Relaxed structures: P42/mnm CoGa3(100) on Fm-3m Al(100)

1 cell of CoGa3(100) on 5 of Al(100), with [001] along [01-3]; the film is strained by +2.1% and −1.0% in the plane and −0.1% along its normal. The learned potential PET-MAD placed the film on the substrate, for up to three pairs of terminations. DFT then relaxed up to 6 Å on each side of the interface, with the rest of the substrate held and the rest of the film rigid, and the same atoms of each slab alone.

The strained slab of P42/mnm CoGa3(100) alone (8 Co and 24 Ga atoms), relaxed in r2SCAN+rVV10:
32
Lattice="2.8127 5.6254 0 -5.6254 2.8127 0 0 0 25.6" pbc="T T F"
Ga -3.352 4.639 7.016
Ga -1.959 7.425 7.014
Co 1.459 3.975 7.105
Ga -0.645 3.161 7.802
Ga 0.846 6.145 7.802
Co -2.983 2.679 8.178
Ga -4.945 3.658 9.124
Ga -3.627 6.522 9.237
Co -1.227 1.799 10.019
Ga -2.224 4.005 10.019
Ga -0.776 6.9 10.018
Co -2.57 5.988 11.238
Ga 0.59 2.657 11.276
Ga 2.003 5.464 11.286
Ga -2.041 2.209 12.183
Ga -0.633 5.02 12.182
Co 1.302 4.053 13.133
Ga -3.299 4.626 13.106
Ga -1.899 7.359 13.114
Co -2.902 2.641 14.314
Ga -0.499 3.136 14.347
Ga 0.96 6.042 14.342
Ga -3.43 6.417 15.211
Ga -4.823 3.599 15.298
Co -1.131 1.75 16.193
Ga -2.226 3.936 16.331
Ga -0.727 6.941 16.322
Co -2.647 6.025 17.272
Ga 0.682 2.724 17.462
Ga 1.973 5.332 17.457
Ga -0.795 5.118 18.402
Ga -1.971 2.157 18.597

The interface (30 Al, 8 Co and 24 Ga atoms), relaxed in r2SCAN+rVV10:
62
Lattice="2.8127 5.6254 0 -5.6254 2.8127 0 0 0 38.4" pbc="T T F"
Al -1.409 1.403 7.467
Al -4.221 4.216 7.467
Al -1.409 4.216 7.467
Al 1.404 4.216 7.467
Al -1.409 7.028 7.467
Al -2.815 2.811 9.497
Al -0.002 2.811 9.497
Al -2.815 5.624 9.497
Al -0.003 5.624 9.497
Al 2.81 5.624 9.497
Al -1.407 1.406 11.511
Al -4.219 4.219 11.511
Al -1.407 4.219 11.511
Al 1.406 4.219 11.511
Al -1.407 7.031 11.511
Al -5.607 2.806 13.483
Al -2.826 2.821 13.483
Al 0.04 2.826 13.517
Al -2.838 5.618 13.549
Al 0.011 5.628 13.498
Al -1.356 1.351 15.368
Al -1.339 4.22 15.432
Al -1.466 7.074 15.463
Al -4.214 4.242 15.621
Al 1.442 4.234 15.639
Al -2.574 2.717 17.236
Al -0.555 5.721 17.529
Al 0.062 3.184 17.776
Al -0.827 0.663 17.926
Al -2.987 6.553 18.313
Ga -4.059 4.07 18.689
Co 0.785 4.921 19.557
Ga -1.574 4.398 19.663
Ga -0.354 7.13 19.707
Ga -0.097 0.137 20.712
Ga 1.284 2.955 20.841
Co -3.351 3.497 20.932
Ga -1.421 2.5 21.796
Ga 0.069 5.312 21.788
Co 0.501 1.548 22.72
Ga -4.089 2.136 22.742
Ga -2.694 4.856 22.755
Ga -1.296 0.671 23.946
Ga 0.133 3.528 23.935
Co -0.892 5.775 23.896
Ga -4.247 3.931 24.873
Ga -2.842 6.743 24.872
Ga -1.588 4.402 25.795
Co 0.851 4.897 25.792
Ga -0.231 7.137 25.804
Ga -0.166 0.175 27.015
Ga 1.206 2.916 27.018
Co -3.388 3.5 27.002
Ga -0.08 5.359 27.876
Ga -1.478 2.544 27.973
Co 0.455 1.576 28.834
Ga -4.073 2.247 29.089
Ga -2.796 4.797 29.078
Co -0.816 5.728 29.954
Ga 0.193 3.576 30.101
Ga 1.514 6.196 30.094
Ga -2.72 6.669 30.97

The strained slab of P42/mnm CoGa3(100) alone (8 Co and 24 Ga atoms), relaxed in r2SCAN+rVV10:
32
Lattice="2.8127 5.6254 0 -5.6254 2.8127 0 0 0 25.6" pbc="T T F"
Ga -1.306 4.335 7.044
Ga -5.319 3.061 7.066
Ga -2.832 1.539 7.184
Co 0.888 5.101 7.393
Ga 1.399 2.82 7.777
Co -3.213 3.54 8.281
Ga -1.192 2.513 9.199
Ga 2.301 5.036 9.325
Ga -0.317 5.3 9.347
Ga -2.848 5.222 10.134
Co 0.56 1.449 10.307
Ga -3.722 2.245 10.306
Ga 0.218 3.549 11.437
Ga -1.308 0.718 11.527
Co -0.887 5.774 11.533
Ga -4.216 3.932 12.453
Ga -2.812 6.745 12.451
Ga -3.014 1.513 13.383
Ga -1.558 4.403 13.375
Co 0.881 4.899 13.371
Ga -0.135 0.176 14.595
Ga 1.236 2.917 14.598
Co -3.357 3.501 14.581
Ga -0.05 5.361 15.455
Ga -1.448 2.545 15.552
Co 0.486 1.577 16.413
Ga -4.043 2.249 16.668
Ga -2.765 4.799 16.657
Co -0.786 5.73 17.534
Ga 0.224 3.577 17.68
Ga 1.544 6.197 17.673
Ga -2.689 6.671 18.549

The interface (30 Al, 8 Co and 24 Ga atoms), relaxed in r2SCAN+rVV10:
62
Lattice="2.8127 5.6254 0 -5.6254 2.8127 0 0 0 36" pbc="T T F"
Al -1.409 1.403 6.508
Al -4.221 4.216 6.508
Al -1.409 4.216 6.508
Al 1.404 4.216 6.508
Al -1.409 7.028 6.508
Al -2.815 2.811 8.537
Al -0.002 2.811 8.537
Al -2.815 5.624 8.537
Al -0.003 5.624 8.537
Al 2.81 5.624 8.537
Al -1.407 1.406 10.551
Al -4.219 4.219 10.551
Al -1.407 4.219 10.551
Al 1.406 4.219 10.551
Al -1.407 7.031 10.551
Al -5.613 2.812 12.541
Al -2.832 2.787 12.522
Al 0.003 2.828 12.53
Al -2.837 5.636 12.524
Al 0.016 5.624 12.528
Al -1.401 4.226 14.412
Al -1.361 1.362 14.49
Al -4.219 4.243 14.516
Al -1.496 6.974 14.516
Al 1.457 4.222 14.642
Al -2.798 2.782 16.179
Al -0.107 5.612 16.376
Al -0.034 2.875 16.463
Al 0.091 0.236 16.72
Al -3.141 6.162 17.281
Ga -1.856 4.094 18.089
Ga -0.57 7.14 18.387
Ga -0.66 1.675 18.995
Ga 0.586 4.671 19.003
Co -2.7 7.861 19.076
Ga -2.283 5.831 20.21
Ga -3.681 3.248 20.27
Co -1.19 3.63 20.305
Ga 2.149 5.446 21.229
Ga 0.71 2.711 21.272
Ga -1.93 2.3 22.148
Co -2.972 4.527 22.16
Ga -0.567 5.022 22.157
Co 1.234 5.943 23.325
Ga -4.786 3.645 23.384
Ga -3.354 6.499 23.391
Ga -2.109 4.095 24.303
Ga -0.704 6.907 24.302
Ga -0.91 1.681 25.237
Ga 0.544 4.567 25.229
Co -2.63 7.871 25.225
Co -1.264 3.672 26.425
Ga -3.629 3.127 26.458
Ga -2.244 5.888 26.461
Ga 2.045 5.528 27.284
Ga 0.622 2.731 27.395
Co -3.021 4.547 28.276
Ga -2.041 2.379 28.703
Ga -0.698 5.07 28.699
Co 1.434 5.84 29.366
Ga -4.797 3.656 29.479
Ga -3.372 6.502 29.484

The strained slab of P42/mnm CoGa3(100) alone (8 Co and 24 Ga atoms), relaxed in r2SCAN+rVV10:
32
Lattice="2.8127 5.6254 0 -5.6254 2.8127 0 0 0 25.6" pbc="T T F"
Ga -1.864 4.048 6.906
Ga -1.296 6.624 6.977
Ga -0.665 1.626 8.126
Ga 0.629 4.772 8.128
Co -2.688 7.915 8.309
Ga -3.511 3.148 9.125
Co -1.144 3.623 9.322
Ga -2.293 5.84 9.328
Ga 0.769 2.654 10.314
Ga 2.216 5.461 10.403
Ga -1.912 2.302 11.211
Co -2.918 4.512 11.247
Ga -0.523 4.972 11.245
Co 1.243 5.95 12.449
Ga -4.757 3.669 12.49
Ga -3.349 6.481 12.497
Ga -2.097 4.098 13.403
Ga -0.692 6.91 13.402
Ga -0.898 1.683 14.337
Ga 0.556 4.57 14.329
Co -2.618 7.873 14.326
Co -1.252 3.675 15.525
Ga -3.617 3.13 15.559
Ga -2.232 5.89 15.561
Ga 2.057 5.531 16.385
Ga 0.634 2.733 16.495
Co -3.009 4.55 17.376
Ga -2.029 2.382 17.803
Ga -0.685 5.073 17.799
Co 1.446 5.843 18.467
Ga -4.785 3.659 18.58
Ga -3.36 6.505 18.584
